Relaxed structures: TiCo3

Films of TiCo3 were cut with (0001) or (10-10) faces. Each has the bulk's composition, and bare surfaces. The in-plane lattice was held at the bulk's, and all atoms relaxed.

TiCo3 (P63/mmc), spin-polarized, relaxed in r2SCAN (doubtful):
{"group": "P6_3/mmc", "cell": {"a": 5.07, "c": 8.308}, "sites": [["Co", "6g", 0, 0.5, 0], ["Co", "6h", 0.1725, 0.345, 0.75], ["Ti", "2a", 0, 0, 0], ["Ti", "2c", "1/3", "2/3", 0.25]]}

The (0001) surface of TiCo3 (P63/mmc), 10.3 Å film, spin-polarized, relaxed in r2SCAN (doubtful):
20
Lattice="5.0704 0 0 -2.5352 4.3911 0 0 0 21.2046" pbc="T T F"
Ti 2.535 1.464 6.389
Co 0 1.478 6.52
Co -1.256 3.652 6.52
Co 1.256 3.652 6.52
Co 2.535 0.015 8.492
Co 1.281 2.188 8.492
Co 3.79 2.188 8.492
Ti 0 0 8.615
Co 1.33 0.768 10.602
Co 3.741 0.768 10.602
Ti 0 2.927 10.602
Co 2.535 2.856 10.602
Ti 0 0 12.59
Co 2.535 0.015 12.712
Co 1.281 2.188 12.712
Co 3.79 2.188 12.712
Co 0 1.478 14.685
Co -1.256 3.652 14.685
Co 1.256 3.652 14.685
Ti 2.535 1.464 14.816

The (10-10) surface of TiCo3 (P63/mmc), 10.9 Å film, spin-polarized, relaxed in r2SCAN (doubtful):
40
Lattice="5.0704 0 0 0 8.3069 0 0 0 23.2082" pbc="T T F"
Co 1.213 6.23 6.665
Co 3.857 6.23 6.665
Ti 2.535 0.118 7.226
Ti 2.535 4.036 7.226
Co 0 0.013 7.338
Co 0 4.141 7.338
Co 1.149 2.077 7.885
Co 3.921 2.077 7.885
Ti 0 6.23 8.832
Co 2.535 6.23 8.751
Co 1.293 4.16 9.417
Co 3.777 4.16 9.417
Co 1.293 8.301 9.417
Co 3.777 8.301 9.417
Co 0 2.077 10.048
Ti 2.535 2.077 10.016
Co 1.327 6.23 10.927
Co 3.744 6.23 10.927
Ti 0 0 11.604
Co 2.535 0 11.604
Ti 0 4.153 11.604
Co 2.535 4.153 11.604
Co 1.327 2.077 12.281
Co 3.744 2.077 12.281
Co 0 6.23 13.16
Ti 2.535 6.23 13.192
Co 1.293 0.006 13.791
Co 3.777 0.006 13.791
Co 1.293 4.147 13.791
Co 3.777 4.147 13.791
Ti 0 2.077 14.376
Co 2.535 2.077 14.457
Co 1.149 6.23 15.324
Co 3.921 6.23 15.324
Co 0 4.166 15.871
Co 0 8.294 15.871
Ti 2.535 4.271 15.982
Ti 2.535 8.189 15.982
Co 1.213 2.077 16.544
Co 3.857 2.077 16.544

The (10-10) surface of TiCo3 (P63/mmc), 10.9 Å film, spin-polarized, relaxed in PBEsol:
40
Lattice="5.0292 0 0 0 8.2046 0 0 0 23.2082" pbc="T T F"
Co 1.243 6.153 6.678
Co 3.786 6.153 6.678
Ti 2.515 0.111 7.305
Ti 2.515 3.991 7.305
Co 0 4.125 7.345
Co 0 8.182 7.345
Co 1.164 2.051 7.94
Co 3.865 2.051 7.94
Co 2.515 6.153 8.749
Ti 0 6.153 8.832
Co 1.273 4.115 9.43
Co 3.756 4.115 9.43
Co 1.273 8.192 9.43
Co 3.756 8.192 9.43
Co 0 2.051 10.077
Ti 2.515 2.051 10.086
Co 1.312 6.153 10.907
Co 3.717 6.153 10.907
Ti 0 0 11.604
Co 2.515 0 11.604
Ti 0 4.102 11.604
Co 2.515 4.102 11.604
Co 1.312 2.051 12.301
Co 3.717 2.051 12.301
Co 0 6.153 13.131
Ti 2.515 6.153 13.122
Co 1.273 0.013 13.778
Co 3.756 0.013 13.778
Co 1.273 4.089 13.778
Co 3.756 4.089 13.778
Ti 0 2.051 14.376
Co 2.515 2.051 14.46
Co 1.164 6.153 15.268
Co 3.865 6.153 15.268
Co 0 0.022 15.864
Co 0 4.08 15.864
Ti 2.515 4.213 15.904
Ti 2.515 8.094 15.904
Co 1.243 2.051 16.53
Co 3.786 2.051 16.53
